Relaxed structures: Im-3m Ta(110) on R3m Sb2TeSe2(0001)

8 cells of Ta(110) on 4 of Sb2TeSe2(0001), with [3-31] along [10-10]; the film is strained by +0.4% and −4.9% in the plane and +2.6% along its normal. The learned potential PET-MAD placed the film on the substrate, for up to three pairs of terminations. DFT then relaxed up to 6 Å on each side of the interface, with the rest of the substrate held and the rest of the film rigid, and the same atoms of each slab alone.

The interface (Sb24Se24Ta40Te12), relaxed in r2SCAN+rVV10:
100
Lattice="0 7.1247 0 -8.227 0 0 0 0 53.76" pbc="T T F"
Se -8.222 2.375 7.085
Se -4.108 2.375 7.085
Se -6.165 5.937 7.085
Se -2.052 5.937 7.085
Sb -8.225 -0.001 8.581
Sb -4.111 -0.001 8.581
Sb -6.168 3.562 8.581
Sb -2.054 3.562 8.581
Se -6.165 1.19 10.411
Se -2.051 1.19 10.411
Se -8.221 4.752 10.411
Se -4.108 4.752 10.411
Sb -4.114 2.375 12.26
Sb 0 2.375 12.26
Sb -6.17 5.937 12.26
Sb -2.057 5.937 12.26
Te -4.114 0 14.03
Te 0 0 14.03
Te -6.17 3.562 14.03
Te -2.057 3.562 14.03
Se -6.17 1.188 17.018
Se -2.057 1.188 17.018
Se -4.114 4.75 17.018
Se 0 4.75 17.018
Sb -4.114 2.375 18.524
Sb 0 2.375 18.524
Sb -6.17 5.937 18.524
Sb -2.057 5.937 18.524
Se -4.114 0 20.331
Se 0 0 20.331
Se -6.17 3.562 20.331
Se -2.057 3.562 20.331
Sb -6.17 1.188 22.179
Sb -2.057 1.188 22.179
Sb -4.114 4.75 22.179
Sb 0 4.75 22.179
Te -4.114 2.375 23.948
Te 0 2.375 23.948
Te -6.17 5.937 23.948
Te -2.057 5.937 23.948
Se -4.114 0 26.937
Se 0 0 26.937
Se -6.17 3.562 26.937
Se -2.057 3.562 26.937
Sb -6.17 1.188 28.443
Sb -2.057 1.188 28.443
Sb -4.114 4.75 28.443
Sb 0 4.75 28.443
Se -4.096 2.364 30.105
Se -0.042 2.363 30.132
Se -2.015 5.995 30.33
Se -6.23 5.761 30.594
Sb -0.162 5.886 32.306
Sb -4.082 6.037 32.358
Sb -0.71 3.037 32.596
Sb -3.637 3.17 32.568
Te -5.864 5.231 34.837
Te -3.018 1.001 35.144
Te -6.59 1.638 35.142
Te -1.971 4.727 35.072
Ta -3.825 5.586 37.102
Ta -2.751 2.922 37.239
Ta -5.854 3.732 37.198
Ta -6.869 6.501 37.154
Ta -4.806 1.111 37.285
Ta -1.618 0.127 37.354
Ta -8.007 2.024 37.423
Ta -0.595 4.655 37.432
Ta -3.25 0.619 39.63
Ta -4.297 3.314 39.609
Ta -2.263 5.116 39.642
Ta -5.317 6.027 39.574
Ta -6.344 1.552 39.653
Ta -1.232 2.462 39.697
Ta -7.333 4.204 39.693
Ta -0.152 6.88 39.672
Ta -1.718 0.207 42.05
Ta -4.803 1.097 42.05
Ta -7.888 1.988 42.05
Ta -2.747 2.878 42.05
Ta -5.832 3.769 42.05
Ta -0.69 4.66 42.05
Ta -3.775 5.55 42.05
Ta -6.86 6.441 42.05
Ta -3.26 0.655 44.458
Ta -6.345 1.545 44.458
Ta -1.203 2.436 44.458
Ta -4.288 3.327 44.458
Ta -7.373 4.217 44.458
Ta -2.231 5.108 44.458
Ta -5.317 5.998 44.458
Ta -0.175 6.889 44.458
Ta -1.719 0.209 46.73
Ta -4.804 1.1 46.73
Ta -7.89 1.991 46.73
Ta -2.748 2.881 46.73
Ta -5.833 3.772 46.73
Ta -0.691 4.662 46.73
Ta -3.776 5.553 46.73
Ta -6.861 6.444 46.73

The strained slab of Im-3m Ta(110) alone (Ta40), relaxed in r2SCAN+rVV10:
40
Lattice="0 7.1247 0 -8.227 0 0 0 0 22.4" pbc="T T F"
Ta -1.731 0.183 6.507
Ta -4.816 1.073 6.507
Ta -7.9 1.963 6.507
Ta -2.759 2.855 6.507
Ta -5.845 3.746 6.507
Ta -0.702 4.636 6.507
Ta -3.787 5.526 6.507
Ta -6.873 6.417 6.507
Ta -3.273 0.628 8.825
Ta -6.358 1.519 8.825
Ta -1.216 2.409 8.825
Ta -4.302 3.3 8.825
Ta -7.387 4.191 8.825
Ta -2.244 5.081 8.825
Ta -5.33 5.972 8.825
Ta -0.188 6.863 8.825
Ta -1.73 0.183 11.202
Ta -4.816 1.074 11.202
Ta -7.901 1.964 11.202
Ta -2.759 2.855 11.202
Ta -5.844 3.745 11.202
Ta -0.702 4.636 11.202
Ta -3.787 5.527 11.202
Ta -6.872 6.417 11.202
Ta -3.272 0.631 13.61
Ta -6.357 1.522 13.61
Ta -1.216 2.413 13.61
Ta -4.301 3.303 13.61
Ta -7.386 4.194 13.61
Ta -2.244 5.084 13.61
Ta -5.329 5.975 13.61
Ta -0.187 6.865 13.61
Ta -1.732 0.186 15.882
Ta -4.817 1.077 15.882
Ta -7.902 1.967 15.882
Ta -2.76 2.858 15.882
Ta -5.845 3.748 15.882
Ta -0.704 4.639 15.882
Ta -3.789 5.53 15.882
Ta -6.874 6.42 15.882
